Relaxed structures from a DFT study of the etch step (*O)2SiF2 + HF(g) → (*O)SiF3 + *OH (HF breaking the Si-O back bond, with a neighbouring group of the surface as the proton's relay; once the site has reacted with 1 HF) on amorphous SiO2 with 4.1 OH per nm²

They can include metastable forms and reference structures, such as a clean host or a free molecule. Learned potentials proposed many of the starting structures, and made any amorphous part.

A slab (F3H13O59Si29), relaxed in r2SCAN+rVV10 with the first 34 atoms held:
104
Lattice="12.0481 0 0 -0.1842 12.0409 0 0 0 25" pbc="T T F"
H 6.495 8.504 6
H 1.397 2.37 6.221
H 5.891 4.253 6.189
H 11.44 11.547 6.235
O 0.269 11.591 6.618
O 0.771 2.226 6.933
O 8.161 3.645 7.092
H 10.633 4.226 7.212
Si 6.606 3.958 7.436
Si 6.571 8.685 7.449
Si 0.771 0.764 7.654
O 7.192 10.182 7.744
H 2.94 4.14 7.884
Si 9.444 3.98 8.027
O 5.941 2.668 8.148
O 7.549 7.546 8.092
O 5.076 8.57 8.086
O 2.237 0.405 8.21
O 6.488 5.182 8.481
O 9.145 0.083 8.704
O 11.695 0.874 8.784
O 9.067 5.368 8.81
O 3.884 10.753 8.875
O 9.703 2.679 8.951
Si 7.654 6.183 8.968
Si 7.948 10.878 9.001
Si 3.326 0.06 9.347
Si 10.2 1.178 9.301
Si 4.285 9.267 9.312
O 8.806 9.659 9.647
O 2.968 8.441 9.835
O 6.863 11.426 10.101
O 5.329 9.28 10.562
O 2.308 11.819 10.685
Si 2.95 4.267 9.352
O 2.985 5.866 9.498
Si 5.347 2.513 9.643
O 4.48 1.146 9.656
O 4.316 3.697 10.001
O 1.711 3.589 10.182
O 7.337 6.484 10.524
O 6.604 2.643 10.639
Si 2.869 7.022 10.589
O 10.259 1.039 10.904
Si 9.276 9.529 11.195
O 1.456 6.797 11.348
O 10.828 9.88 11.39
O 4.167 7.047 11.579
Si 1.274 3.254 11.721
Si 7.169 11.553 11.709
O 11.714 3.068 11.784
O 9 8.052 11.767
O 9.036 3.139 11.9
Si 4.99 8.413 11.921
Si 10.365 2.201 12.039
Si 7.501 2.566 11.986
Si 7.697 7.117 11.956
Si 2.037 0.282 12.141
O 8.405 10.58 12.054
O 7.74 0.98 12.185
O 2.029 1.903 12.236
O 0.347 11.787 12.293
O 6.439 8.006 12.53
O 1.69 4.527 12.665
Si 11.64 10.417 12.674
Si 1.224 6.081 12.786
O 5.998 11.13 12.761
O 4.047 9.251 12.927
O 8.035 6.009 13.059
O 0.613 9.23 13.073
O 6.678 3.238 13.182
O 2.767 11.604 13.268
O 11.75 6.141 13.356
O 10.419 1.487 13.484
O 2.045 7.051 13.825
H 7.213 3.605 13.91
O 10.675 10.868 13.902
Si 3.422 10.31 13.987
Si 1.292 8.427 14.314
H 6.902 8.905 14.335
Si 6.123 11.016 14.384
Si 10.773 0.328 14.544
Si 8.35 6.008 14.647
O 7.045 9.735 14.818
Si 11.331 6.534 14.9
O 2.365 9.482 14.918
O 4.615 10.847 14.934
O 8.422 4.411 14.964
O 9.747 6.769 14.96
O 7.001 0.252 15.077
O 0.133 0.755 15.227
O 0.101 7.908 15.291
O 7.166 6.78 15.422
O 9.604 0.269 15.664
H 8.481 4.069 15.859
O 11.656 5.34 15.942
H 0.46 0.237 15.965
H 0.517 5.1 16.133
Si 8.13 0.6 16.161
H 7.395 7.324 16.196
H 7.526 9.273 16.289
F 8.008 2.133 16.514
F 7.766 8.778 17.07
F 7.667 11.851 17.486

A slab (F3H13O59Si29), relaxed in r2SCAN+rVV10 with the first 34 atoms held:
104
Lattice="12.0481 0 0 -0.1842 12.0409 0 0 0 25" pbc="T T F"
H 6.495 8.504 6
H 1.397 2.37 6.221
H 5.891 4.253 6.189
H 11.44 11.547 6.235
O 0.269 11.591 6.618
O 0.771 2.226 6.933
O 8.161 3.645 7.092
H 10.633 4.226 7.212
Si 6.606 3.958 7.436
Si 6.571 8.685 7.449
Si 0.771 0.764 7.654
O 7.192 10.182 7.744
H 2.94 4.14 7.884
Si 9.444 3.98 8.027
O 5.941 2.668 8.148
O 7.549 7.546 8.092
O 5.076 8.57 8.086
O 2.237 0.405 8.21
O 6.488 5.182 8.481
O 9.145 0.083 8.704
O 11.695 0.874 8.784
O 9.067 5.368 8.81
O 3.884 10.753 8.875
O 9.703 2.679 8.951
Si 7.654 6.183 8.968
Si 7.948 10.878 9.001
Si 3.326 0.06 9.347
Si 10.2 1.178 9.301
Si 4.285 9.267 9.312
O 8.806 9.659 9.647
O 2.968 8.441 9.835
O 6.863 11.426 10.101
O 5.329 9.28 10.562
O 2.308 11.819 10.685
Si 2.946 4.266 9.351
O 2.958 5.865 9.494
Si 5.346 2.518 9.644
O 4.477 1.151 9.659
O 4.317 3.706 9.998
O 1.717 3.577 10.187
O 7.342 6.486 10.521
O 6.601 2.659 10.642
Si 2.859 7.021 10.586
O 10.255 1.037 10.905
Si 9.292 9.542 11.191
O 1.449 6.8 11.358
O 10.848 9.877 11.386
O 4.164 7.031 11.565
Si 1.276 3.245 11.725
Si 7.17 11.543 11.715
O 11.715 3.065 11.777
O 8.994 8.071 11.768
O 9.034 3.128 11.917
Si 7.69 7.137 11.945
Si 4.984 8.403 11.909
Si 10.37 2.195 12.041
Si 7.493 2.568 11.993
O 8.446 10.618 12.038
Si 2.061 0.272 12.155
O 7.699 0.981 12.196
O 2.034 1.897 12.248
O 0.377 11.769 12.327
O 6.42 7.988 12.522
O 1.681 4.525 12.67
Si 11.639 10.411 12.688
Si 1.218 6.081 12.795
O 6.036 11.062 12.781
O 4.011 9.226 12.897
O 8.036 6.023 13.049
O 0.592 9.212 13.1
O 6.675 3.263 13.183
O 2.815 11.606 13.277
O 11.747 6.144 13.376
O 10.445 1.491 13.487
O 2.05 7.043 13.834
H 7.191 3.612 13.929
O 10.65 10.872 13.891
Si 3.446 10.288 13.983
Si 1.295 8.419 14.331
Si 6.181 10.966 14.41
Si 10.749 0.32 14.555
Si 8.322 6.118 14.635
Si 11.304 6.558 14.909
O 9.723 6.842 14.933
H 6.999 8.856 14.897
O 2.375 9.476 14.917
O 7.203 9.808 14.916
O 4.67 10.731 14.938
O 6.956 0.289 15.044
O 8.223 4.567 15.095
O 0.099 0.716 15.277
O 0.123 7.888 15.324
O 7.198 7.06 15.37
H 6.327 6.668 15.47
O 9.549 0.307 15.636
H 8.511 4.228 15.944
H 8.675 9.655 15.885
H 0.38 0.177 16.02
O 11.531 5.339 15.95
Si 8.079 0.652 16.131
H 0.365 5.007 16.122
F 7.97 2.197 16.441
F 9.4 9.495 16.458
F 7.606 11.957 17.484

A slab (F3H13O59Si29), relaxed in r2SCAN+rVV10 with the first 34 atoms held:
104
Lattice="12.0481 0 0 -0.1842 12.0409 0 0 0 25" pbc="T T F"
H 6.495 8.504 6
H 1.397 2.37 6.221
H 5.891 4.253 6.189
H 11.44 11.547 6.235
O 0.269 11.591 6.618
O 0.771 2.226 6.933
O 8.161 3.645 7.092
H 10.633 4.226 7.212
Si 6.606 3.958 7.436
Si 6.571 8.685 7.449
Si 0.771 0.764 7.654
O 7.192 10.182 7.744
H 2.94 4.14 7.884
Si 9.444 3.98 8.027
O 5.941 2.668 8.148
O 7.549 7.546 8.092
O 5.076 8.57 8.086
O 2.237 0.405 8.21
O 6.488 5.182 8.481
O 9.145 0.083 8.704
O 11.695 0.874 8.784
O 9.067 5.368 8.81
O 3.884 10.753 8.875
O 9.703 2.679 8.951
Si 7.654 6.183 8.968
Si 7.948 10.878 9.001
Si 3.326 0.06 9.347
Si 10.2 1.178 9.301
Si 4.285 9.267 9.312
O 8.806 9.659 9.647
O 2.968 8.441 9.835
O 6.863 11.426 10.101
O 5.329 9.28 10.562
O 2.308 11.819 10.685
Si 2.933 4.265 9.353
O 2.954 5.864 9.499
Si 5.341 2.521 9.643
O 4.479 1.149 9.658
O 4.303 3.7 9.998
O 1.699 3.582 10.193
O 7.352 6.486 10.524
O 6.594 2.677 10.641
Si 2.86 7.022 10.589
O 10.254 1.035 10.905
Si 9.3 9.55 11.189
O 1.451 6.802 11.363
O 10.864 9.864 11.369
O 4.163 7.036 11.569
Si 1.271 3.242 11.735
Si 7.175 11.546 11.713
O 11.712 3.042 11.819
O 8.994 8.084 11.774
O 9.031 3.128 11.918
Si 7.696 7.144 11.947
Si 4.986 8.408 11.913
Si 7.485 2.578 11.991
O 8.471 10.644 12.028
Si 10.354 2.182 12.051
Si 2.063 0.275 12.154
O 7.682 0.991 12.188
O 2.042 1.899 12.246
O 0.375 11.774 12.316
O 6.42 7.985 12.523
O 1.676 4.524 12.675
Si 11.666 10.395 12.663
Si 1.219 6.082 12.797
O 6.048 11.051 12.775
O 4.018 9.233 12.903
O 8.052 6.038 13.057
O 0.634 9.208 13.072
O 6.677 3.281 13.183
O 2.811 11.609 13.277
O 11.745 6.15 13.372
O 10.376 1.454 13.495
O 2.052 7.036 13.843
H 7.202 3.621 13.926
O 10.683 10.832 13.88
Si 3.455 10.299 13.988
Si 1.312 8.426 14.326
Si 6.196 10.964 14.408
Si 10.769 0.283 14.53
Si 8.338 6.129 14.642
Si 11.316 6.569 14.905
O 2.389 9.477 14.92
O 7.226 9.856 14.941
O 4.675 10.762 14.935
O 6.978 0.312 15.013
O 9.735 6.864 14.959
H 7.097 8.897 14.984
O 8.261 4.572 15.089
O 0.108 0.725 15.237
O 0.121 7.91 15.307
H 6.325 6.708 15.413
O 7.219 7.061 15.394
O 9.594 0.155 15.663
H 8.561 4.234 15.935
H 0.39 0.161 15.967
O 11.553 5.355 15.951
Si 8.116 0.604 16.098
H 0.384 5.001 16.09
F 8.113 2.155 16.393
H 10.361 10.933 16.871
F 11.225 10.679 17.107
F 7.625 11.938 17.467

A slab (F3H13O59Si29), relaxed in r2SCAN+rVV10 with the first 34 atoms held:
104
Lattice="12.0481 0 0 -0.1842 12.0409 0 0 0 25" pbc="T T F"
H 6.495 8.504 6
H 1.397 2.37 6.221
H 5.891 4.253 6.189
H 11.44 11.547 6.235
O 0.269 11.591 6.618
O 0.771 2.226 6.933
O 8.161 3.645 7.092
H 10.633 4.226 7.212
Si 6.606 3.958 7.436
Si 6.571 8.685 7.449
Si 0.771 0.764 7.654
O 7.192 10.182 7.744
H 2.94 4.14 7.884
Si 9.444 3.98 8.027
O 5.941 2.668 8.148
O 7.549 7.546 8.092
O 5.076 8.57 8.086
O 2.237 0.405 8.21
O 6.488 5.182 8.481
O 9.145 0.083 8.704
O 11.695 0.874 8.784
O 9.067 5.368 8.81
O 3.884 10.753 8.875
O 9.703 2.679 8.951
Si 7.654 6.183 8.968
Si 7.948 10.878 9.001
Si 3.326 0.06 9.347
Si 10.2 1.178 9.301
Si 4.285 9.267 9.312
O 8.806 9.659 9.647
O 2.968 8.441 9.835
O 6.863 11.426 10.101
O 5.329 9.28 10.562
O 2.308 11.819 10.685
Si 2.945 4.269 9.351
O 2.969 5.867 9.494
Si 5.347 2.519 9.65
O 4.481 1.15 9.66
O 4.315 3.705 9.998
O 1.715 3.58 10.188
O 7.343 6.471 10.524
Si 2.87 7.022 10.59
O 6.578 2.672 10.689
O 10.268 1.044 10.905
Si 9.27 9.522 11.195
O 1.457 6.795 11.353
O 10.819 9.898 11.385
O 4.173 7.037 11.568
Si 1.283 3.247 11.729
Si 7.148 11.527 11.709
O 11.721 3.061 11.8
O 9.014 8.038 11.751
O 9.042 3.144 11.912
Si 7.689 7.13 11.949
Si 4.992 8.411 11.919
Si 10.372 2.197 12.043
Si 7.524 2.538 12
O 7.777 0.957 12.144
O 8.379 10.549 12.064
Si 2.058 0.272 12.152
O 2.039 1.897 12.246
O 0.366 11.779 12.322
O 6.44 8.019 12.502
O 1.69 4.524 12.671
Si 11.647 10.407 12.668
Si 1.219 6.078 12.788
O 5.957 11.174 12.75
O 4.01 9.236 12.896
O 8.008 6.036 13.076
O 0.605 9.21 13.065
O 6.756 3.063 13.321
O 2.797 11.604 13.278
O 11.741 6.138 13.351
O 10.412 1.478 13.489
O 2.041 7.04 13.832
H 7.227 3.651 13.946
O 10.67 10.851 13.898
Si 3.444 10.289 13.986
Si 1.292 8.42 14.313
H 6.579 1.449 14.398
Si 6.1 11.228 14.398
Si 10.756 0.308 14.538
Si 8.243 6.213 14.676
O 6.711 0.648 14.932
Si 11.294 6.552 14.882
O 9.72 6.838 14.93
O 2.359 9.48 14.91
O 7.167 10.124 14.946
O 4.645 10.771 14.941
H 8.087 10.414 14.971
O 8.095 4.664 15.155
O 0.079 0.762 15.272
O 0.092 7.908 15.285
H 7.133 8.096 15.268
O 7.151 7.137 15.406
O 9.529 0.172 15.605
O 11.567 5.351 15.933
H 0.422 0.236 15.997
H 8.262 4.365 16.051
H 0.416 5.064 16.113
F 8.362 2.3 16.66
Si 8.905 0.846 16.911
F 7.599 11.992 17.522
F 10.031 0.992 17.998

A slab (F3H13O59Si29), relaxed in r2SCAN+rVV10 with the first 34 atoms held:
104
Lattice="12.0481 0 0 -0.1842 12.0409 0 0 0 25" pbc="T T F"
H 6.495 8.504 6
H 1.397 2.37 6.221
H 5.891 4.253 6.189
H 11.44 11.547 6.235
O 0.269 11.591 6.618
O 0.771 2.226 6.933
O 8.161 3.645 7.092
H 10.633 4.226 7.212
Si 6.606 3.958 7.436
Si 6.571 8.685 7.449
Si 0.771 0.764 7.654
O 7.192 10.182 7.744
H 2.94 4.14 7.884
Si 9.444 3.98 8.027
O 5.941 2.668 8.148
O 7.549 7.546 8.092
O 5.076 8.57 8.086
O 2.237 0.405 8.21
O 6.488 5.182 8.481
O 9.145 0.083 8.704
O 11.695 0.874 8.784
O 9.067 5.368 8.81
O 3.884 10.753 8.875
O 9.703 2.679 8.951
Si 7.654 6.183 8.968
Si 7.948 10.878 9.001
Si 3.326 0.06 9.347
Si 10.2 1.178 9.301
Si 4.285 9.267 9.312
O 8.806 9.659 9.647
O 2.968 8.441 9.835
O 6.863 11.426 10.101
O 5.329 9.28 10.562
O 2.308 11.819 10.685
Si 2.948 4.269 9.35
O 2.966 5.866 9.496
Si 5.346 2.519 9.648
O 4.479 1.151 9.66
O 4.318 3.708 9.997
O 1.72 3.569 10.181
O 7.345 6.468 10.526
Si 2.867 7.022 10.591
O 6.578 2.667 10.686
O 10.268 1.049 10.906
Si 9.268 9.523 11.197
O 1.454 6.793 11.352
O 10.813 9.904 11.396
O 4.171 7.037 11.569
Si 1.284 3.246 11.722
Si 7.146 11.53 11.709
O 11.72 3.072 11.789
O 9.014 8.038 11.751
O 9.037 3.155 11.9
Si 7.69 7.13 11.95
Si 4.99 8.41 11.92
Si 10.369 2.212 12.035
Si 7.523 2.538 11.996
O 7.784 0.958 12.143
O 8.37 10.545 12.066
Si 2.056 0.266 12.153
O 2.029 1.894 12.254
O 0.362 11.779 12.319
O 6.439 8.014 12.503
O 1.696 4.521 12.662
Si 11.635 10.417 12.682
O 5.951 11.184 12.747
Si 1.217 6.072 12.788
O 4.012 9.238 12.896
O 8.019 6.04 13.08
O 0.582 9.216 13.09
O 6.75 3.06 13.315
O 11.729 6.122 13.333
O 2.795 11.598 13.278
O 10.412 1.516 13.493
O 2.026 7.043 13.829
H 7.212 3.656 13.94
O 10.652 10.88 13.9
Si 3.439 10.284 13.992
Si 1.283 8.42 14.325
H 6.574 1.45 14.396
Si 6.095 11.23 14.395
Si 10.756 0.334 14.537
Si 8.246 6.206 14.682
O 6.7 0.65 14.933
Si 11.32 6.526 14.869
O 2.364 9.466 14.914
O 7.171 10.129 14.937
H 8.092 10.415 14.936
O 4.645 10.766 14.942
O 9.74 6.781 14.955
O 8.056 4.66 15.155
O 0.112 0.624 15.287
O 0.083 7.895 15.296
H 7.154 8.109 15.267
O 7.176 7.152 15.416
H 0.376 1.53 15.458
O 9.523 0.241 15.598
O 11.769 5.29 15.826
H 8.116 4.366 16.066
F 8.268 2.307 16.669
H 0.035 5.498 16.708
Si 8.875 0.875 16.909
F 7.61 11.969 17.517
F 9.988 1.083 17.999

A slab (F3H13O59Si29), relaxed in r2SCAN+rVV10 with the first 34 atoms held:
104
Lattice="12.0481 0 0 -0.1842 12.0409 0 0 0 25" pbc="T T F"
H 6.495 8.504 6
H 1.397 2.37 6.221
H 5.891 4.253 6.189
H 11.44 11.547 6.235
O 0.269 11.591 6.618
O 0.771 2.226 6.933
O 8.161 3.645 7.092
H 10.633 4.226 7.212
Si 6.606 3.958 7.436
Si 6.571 8.685 7.449
Si 0.771 0.764 7.654
O 7.192 10.182 7.744
H 2.94 4.14 7.884
Si 9.444 3.98 8.027
O 5.941 2.668 8.148
O 7.549 7.546 8.092
O 5.076 8.57 8.086
O 2.237 0.405 8.21
O 6.488 5.182 8.481
O 9.145 0.083 8.704
O 11.695 0.874 8.784
O 9.067 5.368 8.81
O 3.884 10.753 8.875
O 9.703 2.679 8.951
Si 7.654 6.183 8.968
Si 7.948 10.878 9.001
Si 3.326 0.06 9.347
Si 10.2 1.178 9.301
Si 4.285 9.267 9.312
O 8.806 9.659 9.647
O 2.968 8.441 9.835
O 6.863 11.426 10.101
O 5.329 9.28 10.562
O 2.308 11.819 10.685
Si 2.947 4.269 9.35
O 2.966 5.866 9.497
Si 5.346 2.519 9.648
O 4.479 1.151 9.66
O 4.317 3.707 9.997
O 1.719 3.571 10.183
O 7.343 6.468 10.525
Si 2.867 7.023 10.591
O 6.577 2.668 10.687
O 10.268 1.049 10.906
Si 9.267 9.521 11.197
O 1.454 6.795 11.353
O 10.814 9.9 11.396
O 4.171 7.037 11.569
Si 1.282 3.247 11.722
Si 7.147 11.529 11.709
O 11.718 3.074 11.789
O 9.013 8.036 11.751
O 9.036 3.154 11.903
Si 7.688 7.129 11.95
Si 4.99 8.411 11.92
Si 10.368 2.211 12.036
Si 7.522 2.537 11.997
O 7.785 0.957 12.142
O 8.371 10.543 12.066
Si 2.055 0.267 12.153
O 2.027 1.894 12.253
O 0.362 11.777 12.318
O 6.438 8.015 12.503
O 1.691 4.522 12.664
Si 11.635 10.415 12.681
O 5.952 11.183 12.748
Si 1.215 6.075 12.788
O 4.011 9.239 12.895
O 8.014 6.036 13.078
O 0.582 9.214 13.09
O 6.749 3.055 13.318
O 11.73 6.131 13.338
O 2.795 11.6 13.278
O 10.415 1.514 13.493
O 2.028 7.041 13.831
H 7.21 3.65 13.944
O 10.652 10.878 13.898
Si 3.44 10.286 13.991
Si 1.286 8.42 14.325
H 6.578 1.449 14.398
Si 6.097 11.229 14.396
Si 10.756 0.331 14.538
Si 8.244 6.2 14.679
O 6.703 0.648 14.935
Si 11.32 6.529 14.879
O 2.366 9.467 14.913
O 7.17 10.126 14.937
H 8.091 10.411 14.941
O 4.645 10.767 14.941
O 9.739 6.77 14.95
O 8.053 4.654 15.154
O 0.116 0.611 15.285
O 0.092 7.893 15.302
H 7.154 8.105 15.263
O 7.175 7.147 15.412
H 0.356 1.509 15.521
O 9.522 0.243 15.598
O 11.732 5.31 15.873
H 8.15 4.357 16.06
H 0.319 5.501 16.565
F 8.265 2.308 16.668
Si 8.878 0.878 16.91
F 7.619 11.972 17.526
F 9.998 1.093 17.991

A slab (F3H13O59Si29), relaxed in r2SCAN+rVV10 with the first 34 atoms held:
104
Lattice="12.0481 0 0 -0.1842 12.0409 0 0 0 25" pbc="T T F"
H 6.495 8.504 6
H 1.397 2.37 6.221
H 5.891 4.253 6.189
H 11.44 11.547 6.235
O 0.269 11.591 6.618
O 0.771 2.226 6.933
O 8.161 3.645 7.092
H 10.633 4.226 7.212
Si 6.606 3.958 7.436
Si 6.571 8.685 7.449
Si 0.771 0.764 7.654
O 7.192 10.182 7.744
H 2.94 4.14 7.884
Si 9.444 3.98 8.027
O 5.941 2.668 8.148
O 7.549 7.546 8.092
O 5.076 8.57 8.086
O 2.237 0.405 8.21
O 6.488 5.182 8.481
O 9.145 0.083 8.704
O 11.695 0.874 8.784
O 9.067 5.368 8.81
O 3.884 10.753 8.875
O 9.703 2.679 8.951
Si 7.654 6.183 8.968
Si 7.948 10.878 9.001
Si 3.326 0.06 9.347
Si 10.2 1.178 9.301
Si 4.285 9.267 9.312
O 8.806 9.659 9.647
O 2.968 8.441 9.835
O 6.863 11.426 10.101
O 5.329 9.28 10.562
O 2.308 11.819 10.685
Si 2.945 4.269 9.351
O 2.969 5.867 9.495
Si 5.347 2.519 9.65
O 4.481 1.15 9.66
O 4.315 3.705 9.998
O 1.715 3.58 10.188
O 7.343 6.471 10.524
Si 2.87 7.022 10.59
O 6.578 2.672 10.689
O 10.268 1.044 10.905
Si 9.27 9.522 11.195
O 1.457 6.795 11.353
O 10.819 9.898 11.386
O 4.173 7.037 11.568
Si 1.283 3.247 11.729
Si 7.148 11.527 11.709
O 11.721 3.061 11.8
O 9.014 8.038 11.751
O 9.042 3.144 11.911
Si 7.689 7.13 11.949
Si 4.992 8.411 11.919
Si 10.372 2.197 12.043
Si 7.524 2.538 12
O 7.777 0.957 12.144
O 8.378 10.548 12.065
Si 2.058 0.272 12.152
O 2.039 1.897 12.246
O 0.366 11.779 12.322
O 6.44 8.019 12.502
O 1.69 4.524 12.67
Si 11.647 10.407 12.669
O 5.956 11.174 12.75
Si 1.219 6.078 12.788
O 4.01 9.236 12.896
O 8.008 6.036 13.076
O 0.604 9.21 13.065
O 6.756 3.062 13.321
O 2.797 11.604 13.278
O 11.742 6.138 13.351
O 10.412 1.478 13.489
O 2.041 7.04 13.832
H 7.227 3.65 13.946
O 10.67 10.852 13.898
Si 3.444 10.289 13.986
Si 1.292 8.42 14.313
H 6.58 1.449 14.398
Si 6.1 11.228 14.398
Si 10.756 0.308 14.538
Si 8.243 6.213 14.676
O 6.712 0.648 14.932
Si 11.294 6.552 14.882
O 9.72 6.839 14.929
O 2.359 9.48 14.91
O 7.167 10.123 14.946
O 4.644 10.772 14.941
H 8.087 10.412 14.967
O 8.096 4.664 15.155
O 0.08 0.763 15.271
O 0.092 7.907 15.286
H 7.132 8.095 15.269
O 7.15 7.136 15.406
O 9.53 0.173 15.606
O 11.566 5.351 15.933
H 0.423 0.237 15.996
H 8.263 4.365 16.051
H 0.413 5.06 16.111
F 8.362 2.3 16.66
Si 8.905 0.846 16.912
F 7.599 11.992 17.522
F 10.03 0.993 18

A slab (F3H13O59Si29), relaxed in r2SCAN+rVV10 with the first 34 atoms held:
104
Lattice="12.0481 0 0 -0.1842 12.0409 0 0 0 25" pbc="T T F"
H 6.495 8.504 6
H 1.397 2.37 6.221
H 5.891 4.253 6.189
H 11.44 11.547 6.235
O 0.269 11.591 6.618
O 0.771 2.226 6.933
O 8.161 3.645 7.092
H 10.633 4.226 7.212
Si 6.606 3.958 7.436
Si 6.571 8.685 7.449
Si 0.771 0.764 7.654
O 7.192 10.182 7.744
H 2.94 4.14 7.884
Si 9.444 3.98 8.027
O 5.941 2.668 8.148
O 7.549 7.546 8.092
O 5.076 8.57 8.086
O 2.237 0.405 8.21
O 6.488 5.182 8.481
O 9.145 0.083 8.704
O 11.695 0.874 8.784
O 9.067 5.368 8.81
O 3.884 10.753 8.875
O 9.703 2.679 8.951
Si 7.654 6.183 8.968
Si 7.948 10.878 9.001
Si 3.326 0.06 9.347
Si 10.2 1.178 9.301
Si 4.285 9.267 9.312
O 8.806 9.659 9.647
O 2.968 8.441 9.835
O 6.863 11.426 10.101
O 5.329 9.28 10.562
O 2.308 11.819 10.685
Si 2.947 4.269 9.35
O 2.966 5.866 9.496
Si 5.346 2.519 9.648
O 4.479 1.151 9.66
O 4.318 3.708 9.997
O 1.72 3.569 10.181
O 7.345 6.468 10.526
Si 2.867 7.022 10.591
O 6.578 2.668 10.686
O 10.268 1.049 10.906
Si 9.268 9.523 11.197
O 1.454 6.793 11.352
O 10.814 9.903 11.396
O 4.171 7.037 11.569
Si 1.284 3.246 11.722
Si 7.146 11.53 11.709
O 11.72 3.072 11.789
O 9.014 8.038 11.751
O 9.037 3.155 11.9
Si 4.99 8.41 11.92
Si 10.369 2.212 12.035
Si 7.523 2.538 11.996
Si 7.69 7.13 11.95
O 7.784 0.958 12.143
O 8.371 10.545 12.066
Si 2.056 0.266 12.153
O 2.029 1.894 12.254
O 0.362 11.779 12.319
O 6.439 8.014 12.503
O 1.695 4.521 12.662
Si 11.635 10.416 12.682
O 5.952 11.183 12.747
Si 1.217 6.072 12.788
O 4.012 9.238 12.896
O 8.018 6.04 13.081
O 0.582 9.216 13.089
O 6.75 3.06 13.315
O 11.729 6.122 13.333
O 2.795 11.598 13.278
O 10.412 1.516 13.493
O 2.026 7.043 13.829
H 7.211 3.656 13.94
O 10.653 10.879 13.899
Si 3.44 10.284 13.992
Si 1.284 8.42 14.325
H 6.573 1.451 14.395
Si 6.095 11.231 14.395
Si 10.756 0.333 14.537
Si 8.246 6.207 14.682
O 6.7 0.651 14.933
Si 11.321 6.526 14.87
O 2.365 9.466 14.914
O 7.172 10.13 14.937
H 8.092 10.417 14.94
O 4.645 10.766 14.942
O 9.74 6.78 14.955
O 8.055 4.66 15.156
O 0.112 0.624 15.288
O 0.083 7.895 15.296
H 7.156 8.111 15.266
O 7.176 7.153 15.416
H 0.377 1.53 15.455
O 9.523 0.239 15.598
O 11.769 5.291 15.829
H 8.121 4.366 16.066
F 8.271 2.307 16.669
H 0.052 5.502 16.703
Si 8.876 0.873 16.909
F 7.609 11.969 17.517
F 9.989 1.079 17.998

A slab (F3H13O59Si29), relaxed in r2SCAN+rVV10 with the first 34 atoms held:
104
Lattice="12.0481 0 0 -0.1842 12.0409 0 0 0 25" pbc="T T F"
H 6.495 8.504 6
H 1.397 2.37 6.221
H 5.891 4.253 6.189
H 11.44 11.547 6.235
O 0.269 11.591 6.618
O 0.771 2.226 6.933
O 8.161 3.645 7.092
H 10.633 4.226 7.212
Si 6.606 3.958 7.436
Si 6.571 8.685 7.449
Si 0.771 0.764 7.654
O 7.192 10.182 7.744
H 2.94 4.14 7.884
Si 9.444 3.98 8.027
O 5.941 2.668 8.148
O 7.549 7.546 8.092
O 5.076 8.57 8.086
O 2.237 0.405 8.21
O 6.488 5.182 8.481
O 9.145 0.083 8.704
O 11.695 0.874 8.784
O 9.067 5.368 8.81
O 3.884 10.753 8.875
O 9.703 2.679 8.951
Si 7.654 6.183 8.968
Si 7.948 10.878 9.001
Si 3.326 0.06 9.347
Si 10.2 1.178 9.301
Si 4.285 9.267 9.312
O 8.806 9.659 9.647
O 2.968 8.441 9.835
O 6.863 11.426 10.101
O 5.329 9.28 10.562
O 2.308 11.819 10.685
Si 2.947 4.269 9.351
O 2.966 5.866 9.497
Si 5.346 2.519 9.649
O 4.479 1.152 9.66
O 4.318 3.707 9.997
O 1.719 3.572 10.184
O 7.344 6.469 10.525
Si 2.868 7.023 10.592
O 6.577 2.668 10.687
O 10.269 1.049 10.906
Si 9.269 9.521 11.196
O 1.456 6.795 11.355
O 10.816 9.899 11.392
O 4.172 7.037 11.569
Si 1.282 3.247 11.724
Si 7.148 11.529 11.709
O 11.719 3.072 11.792
O 9.014 8.037 11.752
O 9.036 3.154 11.904
Si 4.99 8.411 11.92
Si 10.368 2.21 12.037
Si 7.522 2.537 11.997
Si 7.689 7.129 11.95
O 7.784 0.958 12.142
O 8.374 10.545 12.064
Si 2.057 0.267 12.154
O 2.028 1.894 12.255
O 0.365 11.775 12.319
O 6.439 8.016 12.503
O 1.693 4.521 12.666
Si 11.638 10.411 12.678
O 5.954 11.181 12.749
Si 1.217 6.075 12.79
O 4.011 9.239 12.894
O 8.014 6.037 13.079
O 0.586 9.212 13.086
O 6.749 3.056 13.317
O 11.734 6.13 13.342
O 2.798 11.601 13.277
O 10.412 1.51 13.493
O 2.032 7.041 13.834
H 7.208 3.652 13.944
O 10.653 10.871 13.894
Si 3.442 10.287 13.991
Si 1.288 8.421 14.324
H 6.574 1.453 14.394
Si 6.098 11.233 14.397
Si 10.756 0.323 14.533
Si 8.244 6.203 14.68
O 6.7 0.654 14.934
Si 11.322 6.53 14.883
O 2.365 9.471 14.912
O 7.177 10.136 14.942
O 4.648 10.766 14.941
O 9.741 6.765 14.952
H 8.092 10.438 14.976
O 8.044 4.658 15.156
O 0.115 0.611 15.279
O 0.093 7.896 15.3
H 7.163 8.114 15.262
O 7.178 7.156 15.411
H 0.359 1.516 15.484
O 9.524 0.232 15.595
O 11.73 5.319 15.889
H 8.146 4.36 16.061
H 0.354 5.501 16.547
F 8.294 2.313 16.662
Si 8.889 0.877 16.908
F 7.618 11.985 17.523
F 10.011 1.078 17.989
